Relaxed crystal structures

CoTaF6 (Fm-3m), relaxed in r2SCAN+U:
{"group": "Fm-3m", "cell": {"a": 8.102}, "sites": [["Co", "4a", 0, 0, 0], ["Ta", "4b", 0.5, 0.5, 0.5], ["F", "24e", 0.2635, 0, 0]]}

K2CoF4 (I4/mmm), relaxed in r2SCAN+U:
{"group": "I4/mmm", "cell": {"a": 6.148, "c": 6.694}, "sites": [["K", "4d", 0, 0.5, 0.25], ["Co", "2a", 0, 0, 0], ["F", "8h", 0.2211, 0.2211, 0]]}

K2ZnF4 (I-42m), relaxed in r2SCAN+U:
{"group": "I-42m", "cell": {"a": 6.291, "c": 8.366}, "sites": [["Zn", "2a", 0, 0, 0], ["K", "4d", 0, 0.5, 0.25], ["F", "8i", 0.1834, 0.1834, 0.1157]]}
